Relaxed structures from a DFT study of these cases:
- an O vacancy with added S near the interface of amorphous Al2O3 on amorphous InGaZnO4
- an O vacancy near the interface of amorphous Al2O3 on amorphous InGaZnO4

They can include metastable forms and reference structures, such as a clean host or a free molecule. Learned potentials proposed many of the starting structures, and made any amorphous part.

A periodic cell (Al52Ga20In20O157SZn20, charge +2), relaxed in r2SCAN:
270
Lattice="11 0 0 0 11 0 0 0 25.6374" pbc="T T T"
O 0.301 9.916 0.236
O 7.562 9.504 0.263
Ga 8.288 3.823 0.386
O 5.643 7.12 0.545
In 2.549 3.944 0.557
Zn 6.987 0.3 0.707
Zn 3.585 0.552 0.711
Ga 5.66 5.281 1.148
O 8.942 5.389 1.147
In 3.553 7.506 1.077
O 1.395 7.729 1.136
In 9.421 9.107 1.074
O 5.859 3.243 1.199
In 10.95 6.158 1.238
O 3.81 5.383 1.351
O 9.091 2.686 1.605
O 3.357 9.794 1.559
O 0.423 0.971 1.746
O 3.096 2.202 1.664
Zn 10.991 2.884 1.669
Zn 1.483 9.65 1.855
O 0.929 4.463 2.198
O 5.793 0.302 2.308
O 8.801 10.638 2.44
Ga 5.788 2.121 2.597
O 9.655 7.575 2.555
O 6.377 5.569 2.892
Zn 8.444 5.86 3.027
Ga 10.38 0.302 3.1
O 4.309 7.694 3.069
Ga 2.844 2.028 3.464
Zn 8.857 2.882 3.525
O 0.413 9.736 3.501
In 4.28 9.871 3.468
O 1.044 6.711 3.687
O 7.177 2.07 3.804
O 4.594 2.686 3.913
Zn 4.982 4.701 4.03
Ga 1.333 4.87 4
Ga 10.748 7.996 3.996
O 2.908 0.343 4.121
In 7.388 10.925 4.131
O 9.368 4.551 4.268
Zn 2.875 7.116 4.255
In 6.029 7.329 4.314
O 1.621 3.003 4.372
O 6.04 9.391 4.426
O 10.107 1.474 4.481
O 3.195 5.193 4.591
O 7.939 6.88 4.985
Zn 1.624 10.198 5.047
O 2.967 8.827 5.112
Ga 5.692 2.417 5.534
O 6.181 4.215 5.541
O 8.782 10.053 5.455
Zn 0.119 2.957 5.677
O 10.664 8.131 5.793
O 6.563 0.879 5.926
O 0.842 4.914 5.913
In 8.29 4.972 5.979
O 5.057 6.825 6.13
In 2.775 4.068 6.428
In 9.766 0.546 6.472
O 4.116 2.339 6.604
In 8.665 8.238 6.592
O 0.825 10.757 6.726
Zn 0.28 6.534 6.761
In 3.862 8.291 6.935
O 9.701 2.628 7.013
Zn 2.708 0.939 7.13
O 1.475 2.53 7.189
O 4.118 10.402 7.307
Zn 5.654 5.394 7.374
O 9.393 6.303 7.393
O 1.741 7.684 7.604
In 6.331 10.815 7.659
O 7.415 4.427 7.798
O 7.024 8.809 7.781
Ga 0.801 9.292 7.88
O 8.42 0.402 8.115
O 4.007 4.522 8.056
In 8.072 2.54 8.49
O 6.065 1.862 8.622
Ga 4.405 2.711 8.556
O 10.102 9.043 8.609
In 0.238 3.038 8.823
Zn 8.518 5.507 9.025
O 4.18 8.326 9.044
O 3.312 1.173 9.142
Ga 3.856 10.224 9.214
O 5.934 6.112 9.266
O 1.934 9.765 9.34
O 10.925 1.112 9.57
O 9.413 3.792 9.626
Zn 2.252 7.626 9.574
In 6.293 8.147 9.64
O 5.677 10.384 9.812
In 9.337 10.89 9.95
O 1.751 3.869 9.963
Zn 1.62 0.5 10.143
Ga 9.985 7.88 10.111
O 8.314 7.058 10.219
Ga 4.686 5.27 10.304
O 4.577 3.399 10.377
O 0.496 6.92 10.353
Zn 6.097 1.268 10.536
O 8.052 1.469 10.571
O 3.2 6.405 10.747
Ga 2.913 2.959 11.165
O 9.747 9.345 11.284
In 1.29 5.331 11.527
O 2.188 1.375 11.723
In 9.174 2.825 11.671
O 3.377 9.354 11.817
Zn 7.507 6.237 11.916
O 5.894 8.472 11.933
O 5.435 5.92 11.996
Ga 4.221 7.498 11.96
O 10.964 3.697 12.087
O 5.228 1.214 12.229
Zn 5.012 10.32 12.329
O 8.154 4.527 12.404
O 2.874 4.207 12.492
O 10.139 1.133 12.803
Ga 0.963 1.285 13.073
Ga 9.795 8.873 13.062
O 8.303 7.676 13.222
Ga 2.287 9.13 13.312
Zn 4.377 4.867 13.398
O 0.559 8.249 13.397
O 3.267 7.364 13.507
O 0.711 5.556 13.633
Ga 5.946 2.033 13.666
Ga 6.696 8.415 13.712
O 7.808 2.18 13.785
Al 0.036 3.978 13.815
O 1.494 10.746 13.933
O 5.896 3.833 13.978
O 6.248 10.16 14.027
Al 7.781 4.032 14.051
O 1.029 2.622 14.32
O 9.488 9.883 14.546
Al 0.695 6.946 14.61
In 9.296 1.015 14.781
O 9.546 3.924 14.789
O 3.086 9.226 15.123
O 7.468 5.453 15.182
O 5.787 7.575 15.218
O 4.124 5.703 15.335
Al 3.629 7.509 15.314
O 5.327 1.438 15.363
O 10.241 7.186 15.566
Al 6.179 10.907 15.62
Al 1.907 10.422 15.661
O 3.058 3.395 15.829
O 1.978 6.765 15.768
Al 5.796 5.708 15.864
Al 8.71 6.432 16.041
Al 9.839 8.929 15.992
Al 1.415 2.505 16.077
Al 2.502 5.056 16.105
O 7.83 0.192 16.198
O 2.254 0.977 16.32
O 10.605 1.84 16.396
Al 4.565 2.722 16.39
O 0.727 4.246 16.45
O 8.233 8.166 16.391
O 0.438 9.64 16.418
Al 9.91 3.541 16.587
O 5.704 4.069 16.735
O 5.51 9.739 16.741
O 8.165 2.709 16.799
Al 6.524 8.234 16.87
O 8.94 5.095 17.241
Al 7.343 4.174 17.302
O 3.994 7.68 17.308
O 6.616 6.383 17.442
Al 7.891 1.157 17.684
O 2.707 10.142 17.749
Al 4.202 9.336 17.834
O 4.233 1.938 17.928
O 2.661 5.217 17.883
O 1.527 2.514 18.137
Al 0.97 9.543 18.132
Al 2.61 1.012 18.167
Al 2.798 6.882 18.354
O 6.424 0.551 18.54
O 10.195 3.416 18.499
Al 1.208 4.299 18.457
O 1.399 7.904 18.602
O 9.299 0.77 18.688
Al 10.871 1.759 18.668
O 6.77 8.619 18.667
O 10.187 9.029 18.654
O 0.152 5.718 18.839
O 0.826 0.175 18.876
Al 7.203 6.969 19.081
Al 9.584 4.984 19.189
O 8.88 6.67 19.335
Al 10.705 7.392 19.275
Al 5.069 1.514 19.425
S 7.476 3.344 19.452
O 4.583 9.398 19.654
Al 9.461 10.295 19.659
Al 6.391 10.091 19.759
O 3.392 0.788 19.919
O 3.532 6.74 19.989
O 5.879 3.347 20.111
O 1.828 4.263 20.302
O 6.049 6.397 20.301
O 0.392 1.913 20.492
O 7.976 10.174 20.521
Al 0.882 0.202 20.754
O 5.813 0.706 20.848
Al 4.872 7.792 20.769
O 1.906 9.698 20.799
O 9.774 4.698 20.955
Al 2.855 5.494 21.034
O 0.021 7.441 21.01
Al 3.579 10.287 20.977
Al 5.878 4.865 21.14
O 10.354 10.414 21.141
Al 1.263 3.037 21.457
O 6.183 8.812 21.468
O 4.224 4.578 21.729
Al 0.026 5.781 21.845
Al 1.548 8.173 21.784
O 3.594 8.399 21.968
Al 6.73 1.541 22.091
Al 7.59 9.596 22.148
O 1.802 6.34 22.151
O 8.302 2.356 22.369
Al 8.861 4.26 22.434
O 7.158 4.902 22.383
O 2.645 2.448 22.498
O 1.012 0.411 22.552
O 0.465 4.035 22.662
O 3.892 10.955 22.694
Al 10.577 10.253 22.922
Al 4.065 3.342 22.99
O 9.042 9.088 23.03
O 6.933 0.022 23.076
O 5.628 2.512 23.085
O 9.726 5.955 23.089
Al 2.474 0.845 23.302
O 5.071 6.5 23.315
O 0.715 8.839 23.288
Al 4.12 7.918 23.595
Al 6.568 5.823 23.81
Al 9.269 7.479 23.807
Al 5.292 10.782 23.791
Al 8.833 1.837 24.007
O 10.037 0.562 24.236
O 7.57 7.212 24.247
O 9.351 3.615 24.267
O 5.306 9.101 24.296
Al 0.144 3.97 24.37
O 4.047 3.483 24.727
O 2.805 7.978 24.724
O 2.193 0.533 24.967
Al 5.727 2.688 25.046
Al 1.035 8.375 25.029
O 6.67 4.62 25.122
O 5.188 0.857 25.194
O 7.511 1.98 25.191
O 1.001 5.194 25.253
O 10.261 7.665 25.258
Al 6.545 8.264 25.256
O 0.628 2.591 25.352
Al 0.496 0.747 25.534

A periodic cell (Al52Ga20In20O157SZn20, charge +3, net moment 1 μB), relaxed in r2SCAN:
270
Lattice="11 0 0 0 11 0 0 0 25.6374" pbc="T T T"
Ga 8.226 3.761 0.207
O 7.575 9.506 0.215
O 0.263 9.914 0.229
In 2.575 3.987 0.551
Zn 3.508 0.565 0.72
O 5.71 7.21 0.685
Zn 6.888 0.205 0.758
In 9.407 9.096 1.049
Ga 5.673 5.33 1.142
In 3.589 7.564 1.08
O 1.405 7.749 1.138
O 5.809 3.224 1.19
O 9.013 5.219 1.202
O 3.827 5.431 1.343
In 0.022 6.165 1.261
O 3.329 9.827 1.608
O 0.286 0.96 1.717
O 3.006 2.214 1.683
Zn 0.102 2.87 1.666
O 9.148 3.005 1.659
Zn 1.452 9.658 1.843
O 0.96 4.47 2.221
O 5.764 0.29 2.387
O 8.75 10.623 2.432
O 9.628 7.526 2.527
Ga 5.804 2.128 2.603
O 6.394 5.558 2.9
Ga 10.325 0.27 3.117
Zn 8.427 5.865 3.083
O 4.295 7.712 3.098
Ga 2.844 2.043 3.494
O 0.373 9.721 3.491
In 4.246 9.886 3.518
Zn 8.89 2.9 3.621
O 7.232 2.055 3.747
O 1.018 6.704 3.67
O 4.604 2.689 3.918
Zn 4.979 4.713 4.026
Ga 1.33 4.871 4.025
Ga 10.715 7.977 3.984
In 7.347 10.918 4.135
O 2.881 0.367 4.177
Zn 2.848 7.12 4.242
O 9.382 4.585 4.307
In 6.012 7.341 4.323
O 1.616 3.01 4.412
O 10.113 1.479 4.478
O 5.995 9.4 4.513
O 3.192 5.2 4.6
O 7.923 6.886 4.994
Zn 1.576 10.194 5.043
O 2.917 8.826 5.116
O 8.775 10.063 5.436
O 6.176 4.222 5.548
Ga 5.654 2.439 5.565
Zn 0.139 2.968 5.728
O 10.638 8.122 5.779
O 6.559 0.92 5.919
O 0.844 4.935 5.935
In 8.285 4.984 6.013
O 5.037 6.814 6.133
In 9.746 0.558 6.464
In 2.772 4.106 6.456
O 4.088 2.364 6.619
In 8.655 8.249 6.591
O 0.806 10.774 6.73
Zn 0.259 6.546 6.779
In 3.846 8.292 6.92
O 9.692 2.643 7.02
Zn 2.69 0.944 7.116
O 1.477 2.571 7.249
O 4.107 10.401 7.294
Zn 5.646 5.396 7.374
O 9.377 6.305 7.418
O 1.723 7.691 7.6
In 6.309 10.812 7.63
O 7.404 4.41 7.815
O 7.017 8.813 7.768
Ga 0.794 9.302 7.88
O 8.4 0.402 8.095
O 3.994 4.529 8.107
In 8.049 2.524 8.503
O 6.039 1.858 8.627
Ga 4.378 2.699 8.582
O 10.09 9.04 8.599
In 0.194 3.046 8.846
O 4.168 8.313 9.028
O 3.3 1.159 9.123
Zn 8.495 5.488 9.053
Ga 3.844 10.211 9.204
O 5.943 6.116 9.251
O 1.924 9.766 9.336
O 10.899 1.113 9.574
Zn 2.253 7.63 9.564
In 6.291 8.151 9.627
O 9.372 3.756 9.685
O 5.669 10.361 9.782
In 9.328 10.859 9.919
Zn 1.611 0.52 10.103
O 1.623 3.849 10.121
Ga 9.982 7.873 10.106
O 8.311 7.057 10.22
Ga 4.679 5.266 10.263
O 0.5 6.921 10.341
O 4.528 3.4 10.4
Zn 6.068 1.213 10.521
O 8.017 1.407 10.561
O 3.204 6.397 10.738
Ga 2.898 2.972 11.235
O 9.749 9.339 11.272
In 1.322 5.415 11.585
O 2.188 1.359 11.7
In 9.101 2.718 11.724
O 3.398 9.338 11.792
Zn 7.512 6.267 11.924
Ga 4.248 7.493 11.942
O 5.917 8.463 11.94
O 5.454 5.904 11.964
O 5.21 1.196 12.217
O 10.795 3.805 12.259
O 8.24 4.559 12.398
Zn 5.011 10.302 12.363
O 2.843 4.224 12.557
O 10.161 1.09 12.746
Ga 0.981 1.181 13.051
Ga 9.803 8.887 13.054
O 8.317 7.687 13.219
Ga 2.312 9.1 13.29
Zn 4.403 4.875 13.387
O 0.567 8.259 13.367
O 3.273 7.333 13.472
Ga 5.964 2.016 13.633
O 0.621 5.617 13.584
O 7.837 2.166 13.695
Ga 6.717 8.42 13.733
O 5.948 3.828 13.891
O 1.53 10.695 13.929
Al 7.799 4.045 14.046
O 6.261 10.163 14.036
Al 0.115 4.028 14.106
O 1.056 2.543 14.228
O 9.495 9.904 14.535
Al 0.686 6.985 14.605
In 9.321 1.027 14.766
O 9.481 3.84 14.805
O 7.483 5.503 15.12
O 3.146 9.21 15.083
O 5.786 7.586 15.226
O 5.364 1.446 15.33
O 4.144 5.693 15.298
Al 3.653 7.494 15.293
O 10.243 7.216 15.566
Al 6.194 10.908 15.632
O 1.994 6.762 15.719
Al 1.973 10.392 15.667
O 3.097 3.387 15.783
Al 5.817 5.725 15.835
Al 1.457 2.493 16.003
O 0.706 4.255 16.003
Al 2.498 5.04 16.045
Al 8.707 6.463 16.032
Al 9.845 8.957 15.996
O 7.845 0.232 16.197
O 2.294 0.978 16.262
O 10.616 1.849 16.37
Al 4.602 2.724 16.367
O 8.229 8.2 16.359
O 0.459 9.646 16.378
Al 9.889 3.536 16.595
O 5.74 4.077 16.663
O 5.538 9.749 16.779
O 8.158 2.747 16.94
Al 6.544 8.231 16.895
O 8.988 5.113 17.195
Al 7.337 4.256 17.345
O 3.987 7.641 17.28
O 6.667 6.359 17.422
Al 7.925 1.157 17.706
O 2.72 10.136 17.658
O 2.578 5.191 17.821
Al 4.191 9.296 17.82
O 4.303 1.911 17.89
O 1.584 2.556 18.029
Al 2.648 1.028 18.106
Al 0.974 9.561 18.091
Al 2.761 6.856 18.327
O 10.396 3.487 18.43
O 6.512 0.597 18.64
Al 10.932 1.77 18.631
Al 1.258 4.269 18.631
O 1.403 7.936 18.574
O 10.187 9.056 18.615
O 9.347 0.818 18.7
O 6.803 8.572 18.677
O 0.879 0.19 18.827
O 0.216 5.739 18.883
Al 7.208 6.912 19.125
Al 9.637 4.988 19.178
O 8.918 6.682 19.323
Al 10.726 7.421 19.284
Al 5.077 1.481 19.44
S 7.489 3.87 19.535
O 4.568 9.339 19.608
Al 9.475 10.319 19.65
Al 6.392 10.011 19.776
O 3.343 0.852 19.855
O 3.49 6.715 19.949
O 5.998 6.388 20.321
O 0.463 1.929 20.438
O 1.915 4.232 20.352
O 7.989 10.22 20.52
O 5.778 2.814 20.564
Al 0.966 0.206 20.724
Al 4.847 7.779 20.733
O 5.564 0.355 20.871
O 2.05 9.76 20.853
Al 5.97 4.73 21.029
O 9.835 4.695 20.953
O 0.079 7.474 21.012
Al 3.746 10.448 20.951
Al 2.906 5.508 21.086
O 10.431 10.393 21.085
O 6.219 8.77 21.435
Al 1.292 3.009 21.495
O 4.306 4.632 21.763
Al 1.634 8.198 21.784
Al 6.557 1.615 21.885
Al 0.053 5.801 21.859
O 3.623 8.272 21.993
Al 7.583 9.626 22.139
O 1.811 6.327 22.18
O 8.203 2.357 22.264
Al 8.837 4.232 22.38
O 7.143 4.893 22.405
O 0.985 0.474 22.541
O 2.681 2.443 22.512
O 0.488 4.019 22.672
O 3.863 10.935 22.765
Al 10.586 10.254 22.872
O 6.952 0.105 23.029
Al 4.089 3.364 22.993
O 9.046 9.09 22.997
O 9.742 5.953 23.087
O 5.573 2.404 23.173
Al 2.454 0.842 23.321
O 0.735 8.861 23.281
O 5.023 6.469 23.616
Al 4.13 7.929 23.633
Al 6.574 5.818 23.802
Al 9.28 7.484 23.78
Al 5.32 10.823 23.781
Al 8.686 1.73 23.869
O 9.97 0.538 24.179
O 9.298 3.567 24.185
O 7.592 7.198 24.253
O 5.346 9.127 24.267
Al 0.098 3.947 24.356
O 4.032 3.47 24.745
O 2.815 8.064 24.76
O 2.131 0.542 24.984
Al 1.036 8.399 25.018
Al 5.658 2.607 25.076
O 7.511 1.99 25.221
O 6.69 4.681 25.175
Al 6.548 8.252 25.23
O 5.186 0.8 25.272
O 0.538 2.569 25.347
O 0.975 5.155 25.267
O 10.26 7.639 25.26
Al 0.409 0.742 25.488

A periodic cell (Al52Ga20In20O157SZn20, charge +4), relaxed in r2SCAN:
270
Lattice="11 0 0 0 11 0 0 0 25.6374" pbc="T T T"
O 7.553 9.531 0.241
O 0.274 9.945 0.224
O 5.501 7.176 0.357
Ga 8.22 3.841 0.453
In 2.526 3.989 0.597
Zn 3.598 0.56 0.709
Zn 7.059 0.337 0.802
Ga 5.641 5.374 1.088
O 8.854 5.436 1.145
In 3.479 7.537 1.136
In 9.399 9.131 1.087
O 5.961 3.316 1.212
In 10.884 6.176 1.232
O 1.332 7.755 1.151
O 3.804 5.415 1.403
O 9.101 2.716 1.633
O 3.311 9.833 1.596
O 3.147 2.228 1.668
Zn 10.998 2.908 1.714
O 0.43 0.987 1.755
Zn 1.436 9.693 1.868
O 0.906 4.526 2.186
O 5.77 0.358 2.323
O 8.733 10.713 2.385
Ga 5.738 2.178 2.598
O 9.63 7.608 2.561
O 6.339 5.685 2.834
Zn 8.393 5.918 3.029
Ga 10.325 0.344 3.076
O 4.272 7.741 3.089
Ga 2.826 2.068 3.466
Zn 8.827 2.931 3.543
O 0.352 9.779 3.501
In 4.22 9.919 3.51
O 1.022 6.753 3.729
O 7.128 2.145 3.817
O 4.563 2.758 3.916
Zn 4.938 4.779 3.96
Ga 1.297 4.911 4.011
Ga 10.718 8.03 4.012
In 7.331 10.99 4.141
O 2.883 0.411 4.193
O 9.359 4.613 4.244
O 1.535 3.032 4.282
Zn 2.856 7.148 4.312
In 6.003 7.397 4.316
O 10.05 1.501 4.463
O 5.986 9.459 4.458
O 3.16 5.216 4.61
O 7.911 6.935 4.967
O 2.918 8.882 5.128
Zn 1.563 10.246 5.053
O 8.742 10.068 5.402
Ga 5.717 2.512 5.511
O 6.159 4.327 5.485
Zn 0.138 2.941 5.653
O 10.637 8.175 5.814
O 0.83 4.925 5.943
O 6.581 0.973 5.956
In 8.287 5.028 5.952
O 4.999 6.882 6.104
In 9.725 0.55 6.432
In 2.78 4.142 6.472
O 4.158 2.441 6.622
In 8.626 8.276 6.579
O 0.758 10.781 6.733
Zn 0.248 6.557 6.758
In 3.834 8.346 6.946
O 9.745 2.622 7.015
Zn 2.767 0.98 7.082
O 1.518 2.528 7.134
Zn 5.665 5.438 7.29
O 4.112 10.455 7.313
O 9.351 6.346 7.377
O 1.717 7.704 7.604
O 7.408 4.41 7.741
In 6.312 10.865 7.663
O 7.006 8.863 7.778
Ga 0.763 9.303 7.86
O 8.418 0.422 8.099
O 4.034 4.591 8.114
In 8.074 2.55 8.462
Ga 4.415 2.728 8.57
O 10.082 9.073 8.649
O 6.07 1.888 8.654
In 0.229 3.045 8.733
Zn 8.456 5.536 8.988
O 3.287 1.214 9.145
O 4.165 8.367 9.053
O 5.969 6.161 9.169
Ga 3.837 10.269 9.228
O 1.909 9.798 9.316
O 9.415 3.833 9.57
Zn 2.227 7.67 9.57
In 6.295 8.182 9.634
O 10.85 1.229 9.73
O 5.653 10.424 9.831
O 1.718 3.896 9.885
In 9.322 10.869 9.925
Zn 1.563 0.513 10.111
Ga 4.633 5.294 10.088
O 8.307 7.062 10.225
Ga 9.965 7.901 10.15
O 4.532 3.424 10.384
O 0.491 6.962 10.375
Zn 6.106 1.301 10.557
O 8.059 1.457 10.579
O 3.187 6.398 10.689
Ga 2.836 2.94 11.088
O 9.76 9.37 11.329
In 9.313 2.793 11.518
In 1.258 5.348 11.481
O 2.172 1.343 11.709
O 3.382 9.346 11.813
O 5.449 5.926 11.857
Zn 7.522 6.168 11.879
Ga 4.236 7.515 11.873
O 5.903 8.488 11.902
O 0.056 3.631 12.069
O 5.283 1.241 12.27
O 8.228 4.439 12.345
Zn 5.032 10.335 12.319
O 2.732 4.134 12.472
O 10.111 1.151 12.89
Ga 0.963 1.208 13.069
Zn 4.271 4.91 13.093
Ga 9.78 8.866 13.104
O 8.318 7.644 13.198
Ga 2.28 9.038 13.289
O 3.282 7.281 13.422
O 0.522 8.211 13.495
O 0.681 5.543 13.62
Ga 5.936 2.1 13.705
Ga 6.704 8.37 13.68
Al 0.173 3.907 13.785
O 5.824 3.957 13.898
O 1.488 10.663 13.911
Al 8.032 4.016 14.014
O 6.315 10.126 14.017
O 7.749 2.237 14.086
O 1.073 2.515 14.362
O 9.438 9.85 14.64
Al 0.672 6.877 14.681
In 9.293 0.971 14.842
O 9.686 3.859 14.8
O 7.553 5.423 15.044
O 5.749 7.472 15.107
O 3.118 9.134 15.088
Al 5.79 5.187 15.25
O 4.109 5.6 15.235
Al 3.696 7.412 15.227
O 5.26 1.352 15.303
Al 1.917 10.309 15.622
Al 6.152 10.842 15.594
O 10.222 7.065 15.696
O 2.032 6.71 15.761
O 3.145 3.321 15.867
Al 9.824 8.822 16.042
Al 1.563 2.448 16.076
Al 2.593 5.013 16.117
Al 8.626 6.369 16.125
O 7.691 0.351 16.347
O 2.268 0.863 16.302
Al 4.595 2.571 16.407
O 0.873 4.21 16.388
O 8.154 8.108 16.37
O 0.459 9.538 16.416
O 10.484 1.84 16.503
Al 10.172 3.648 16.561
O 5.801 3.887 16.552
Al 6.389 7.995 16.809
O 5.558 9.682 16.766
O 8.891 4.834 17.175
O 4.141 7.58 17.33
Al 7.125 4.432 17.5
O 6.774 6.194 17.454
O 2.749 10.045 17.74
O 4.337 1.776 17.947
O 2.76 5.146 17.914
Al 4.25 9.251 17.859
Al 7.721 0.804 18.01
O 7.668 2.62 18.007
Al 2.644 0.873 18.149
O 1.66 2.418 18.088
Al 1.032 9.439 18.122
O 10.483 3.401 18.441
Al 2.938 6.809 18.424
Al 1.321 4.2 18.518
Al 10.925 1.666 18.55
O 1.496 7.81 18.608
O 6.723 8.377 18.599
O 10.251 8.929 18.637
O 0.856 0.103 18.836
O 9.29 0.65 18.781
O 0.24 5.639 18.838
O 6.357 0.317 19.1
Al 7.232 6.798 19.138
Al 9.695 4.865 19.197
O 8.945 6.539 19.239
Al 10.781 7.294 19.245
O 6.886 4.316 19.401
Al 4.983 1.432 19.533
S 8.078 3.165 19.5
O 4.549 9.313 19.655
Al 9.508 10.132 19.691
Al 6.351 9.593 19.789
O 3.435 0.655 19.986
O 3.577 6.658 20.105
O 1.865 4.172 20.337
O 0.413 1.872 20.435
O 6.089 6.346 20.422
O 7.992 9.83 20.431
Al 0.861 0.167 20.739
O 5.765 2.494 20.732
O 1.808 9.62 20.756
Al 5.939 4.625 20.984
O 9.758 4.667 20.986
O -0.001 7.392 20.997
Al 3.506 10.073 20.979
Al 2.855 5.412 21.092
Al 4.907 7.481 21.193
O 10.313 10.426 21.177
Al 1.225 2.976 21.488
O 6.116 8.822 21.494
O 4.289 4.534 21.723
Al 1.493 8.131 21.801
Al 0.01 5.765 21.869
O 3.497 8.447 22.021
Al 6.74 1.893 22.104
Al 7.572 9.632 22.125
O 1.778 6.291 22.171
O 8.379 2.454 22.435
O 7.125 4.828 22.351
O 1.031 0.394 22.526
O 2.634 2.46 22.529
Al 8.882 4.327 22.535
O 3.919 10.992 22.605
O 6.782 0.179 22.685
O 0.415 4.004 22.68
Al 4.057 3.347 23.031
O 5.064 6.72 23.008
Al 10.567 10.284 22.955
O 9.684 5.998 23.078
O 8.98 9.172 23.087
Al 2.49 0.836 23.278
O 5.618 2.546 23.266
O 0.656 8.819 23.291
Al 6.481 5.865 23.688
Al 4.081 8.067 23.662
Al 5.304 10.925 23.725
Al 9.22 7.523 23.81
Al 8.89 1.923 24.076
O 10.066 0.62 24.237
O 7.495 7.247 24.16
O 5.34 9.228 24.222
O 9.359 3.691 24.353
Al 0.161 3.987 24.41
O 4.003 3.556 24.766
O 2.775 8.041 24.767
O 2.208 0.529 24.945
Al 0.987 8.394 25.049
Al 5.704 2.737 25.101
O 6.566 4.711 25.059
O 5.198 0.89 25.204
O 7.527 2.002 25.21
O 0.987 5.25 25.249
Al 6.524 8.329 25.205
O 10.202 7.688 25.265
O 0.657 2.616 25.384
Al 0.523 0.774 25.547
